Relaxed structures from a DFT study of a free-standing (011) film of 8 cation layers cut from polar orthorhombic (Pca21) Hf0.5Zr0.5O2; polar axis c, Hf and Zr in alternate planes, with 1 H2O taken up on each face and 1 × (H⁺ taken off on the positive face and H⁺ added on the negative face) per 37 Å² cell

They can include metastable forms, forms that only their symmetry keeps from distorting, and reference structures, such as a clean host or a free molecule. Many lattices were held, and may come from another functional. Learned potentials proposed many of the starting structures, and made any amorphous part.

A film (4 H, 8 Hf, 34 O and 8 Zr atoms), relaxed in r2SCAN+rVV10:
54
Lattice="5.2481 0 0 0.0182 7.1418 0 0 0 31" pbc="T T F"
H 4.769 0.002 7.012
O 5.18 6.713 7.771
O 4.001 1.733 9.509
Hf 0.084 0.163 9.621
O 1.308 1.818 9.59
O 3.5 4.408 10.02
O 0.834 5.292 10.014
Zr 5.235 3.398 10.085
Hf 2.73 1.669 11.139
O 3.927 6.957 11.151
Zr 2.434 5.369 11.354
O 1.286 0.165 11.5
O 4.42 2.697 11.841
O 1.608 3.362 11.788
O 3.856 5.13 13.022
Zr 5.028 7.067 13.066
O 3.182 0.967 13.328
O 1.235 5.443 13.31
Hf 0.142 3.611 13.378
O 0.608 1.57 13.937
O 3.965 3.366 14.861
Hf 2.772 5.238 14.87
Zr 2.422 1.72 15.023
O 1.374 3.651 15.121
O 4.514 6.409 15.119
O 1.895 6.877 15.691
O 3.8 1.56 16.645
Zr 5.029 3.412 16.75
Hf 0.121 7.125 16.811
O 1.174 1.829 16.924
O 3.241 4.605 16.898
O 0.599 5.135 17.434
O 3.962 6.919 18.389
Hf 2.724 1.635 18.484
Zr 2.384 5.297 18.565
O 1.322 0.044 18.703
O 4.478 2.81 18.758
O 1.844 3.311 19.228
O 3.804 5.123 20.163
Zr 5.023 6.985 20.23
O 3.235 1.013 20.472
Hf 0.084 3.471 20.53
O 1.141 5.358 20.504
O 0.599 1.495 21.033
Hf 2.699 5.059 21.883
O 3.866 3.332 21.97
Zr 2.44 1.76 22.168
O 1.398 3.545 22.311
O 4.411 6.318 22.328
H 0.881 6.602 22.845
O 1.845 6.76 22.79
H 4.202 7.021 22.999
O 3.582 1.28 23.792
H 4.246 1.951 23.988

A film (4 H, 8 Hf, 34 O and 8 Zr atoms), relaxed in r2SCAN+rVV10:
54
Lattice="5.2481 0 0 0.0182 7.1418 0 0 0 30.9" pbc="T T F"
H 0.286 6.182 7.014
O 5.19 6.808 7.648
O 4.001 1.732 9.42
Hf 0.091 0.161 9.511
O 1.314 1.817 9.488
O 3.505 4.408 9.907
O 0.841 5.275 9.888
Zr 5.236 3.381 9.993
Hf 2.728 1.657 11.037
O 3.92 6.945 11.043
Zr 2.433 5.357 11.239
O 1.27 0.151 11.378
O 4.408 2.692 11.747
O 1.601 3.354 11.684
O 3.851 5.122 12.916
Zr 5.02 7.055 12.957
O 3.171 0.951 13.221
O 1.231 5.438 13.203
Hf 0.137 3.606 13.277
O 0.601 1.561 13.828
O 3.957 3.357 14.756
Hf 2.766 5.23 14.762
Zr 2.413 1.709 14.917
O 1.368 3.643 15.017
O 4.508 6.4 15.012
O 1.889 6.868 15.586
O 3.792 1.551 16.538
Zr 5.021 3.403 16.645
Hf 0.113 7.116 16.704
O 1.166 1.82 16.817
O 3.235 4.597 16.791
O 0.591 5.127 17.328
O 3.955 6.911 18.282
Hf 2.716 1.627 18.377
Zr 2.376 5.289 18.458
O 1.315 0.037 18.596
O 4.47 2.802 18.651
O 1.836 3.303 19.121
O 3.796 5.115 20.056
Zr 5.015 6.978 20.123
O 3.226 1.005 20.365
Hf 0.075 3.464 20.423
O 1.132 5.35 20.396
O 0.59 1.487 20.926
Hf 2.69 5.052 21.775
O 3.857 3.324 21.864
Zr 2.431 1.752 22.061
O 1.39 3.538 22.203
O 4.401 6.31 22.222
H 0.871 6.594 22.736
O 1.835 6.753 22.679
H 4.192 7.013 22.893
O 3.568 1.273 23.688
H 4.231 1.943 23.886

A film (4 H, 8 Hf, 34 O and 8 Zr atoms), relaxed in r2SCAN+rVV10:
54
Lattice="5.2481 0 0 0.0182 7.1418 0 0 0 31.5" pbc="T T F"
H 4.773 0.003 6.999
O 5.182 6.714 7.759
O 3.996 1.732 9.498
Hf 0.079 0.163 9.61
O 1.303 1.817 9.579
O 3.494 4.406 10.01
O 0.828 5.291 10.003
Zr 5.23 3.397 10.074
Hf 2.724 1.669 11.128
O 3.921 6.956 11.14
Zr 2.428 5.369 11.342
O 1.279 0.165 11.489
O 4.415 2.695 11.831
O 1.602 3.361 11.777
O 3.85 5.129 13.01
Zr 5.021 7.067 13.055
O 3.176 0.966 13.317
O 1.229 5.443 13.298
Hf 0.136 3.611 13.367
O 0.601 1.57 13.928
O 3.959 3.366 14.85
Hf 2.766 5.236 14.858
Zr 2.416 1.72 15.014
O 1.368 3.651 15.11
O 4.508 6.407 15.106
O 1.889 6.876 15.68
O 3.793 1.56 16.634
Zr 5.023 3.411 16.739
Hf 0.114 7.126 16.797
O 1.169 1.829 16.912
O 3.235 4.602 16.888
O 0.592 5.136 17.422
O 3.952 6.918 18.371
Hf 2.718 1.635 18.477
Zr 2.376 5.3 18.552
O 1.312 0.047 18.687
O 4.476 2.8 18.749
O 1.84 3.313 19.217
O 3.805 5.127 20.149
Zr 5.012 6.99 20.208
O 3.226 0.998 20.467
Hf 0.076 3.472 20.519
O 1.134 5.364 20.488
O 0.601 1.49 21.028
O 3.842 3.314 21.932
Hf 2.687 5.048 21.863
Zr 2.414 1.767 22.167
O 1.377 3.555 22.289
O 4.396 6.332 22.322
H 0.848 6.546 22.826
O 1.814 6.712 22.809
H 4.191 7.047 22.968
O 3.433 1.345 23.868
H 3.024 0.748 24.501
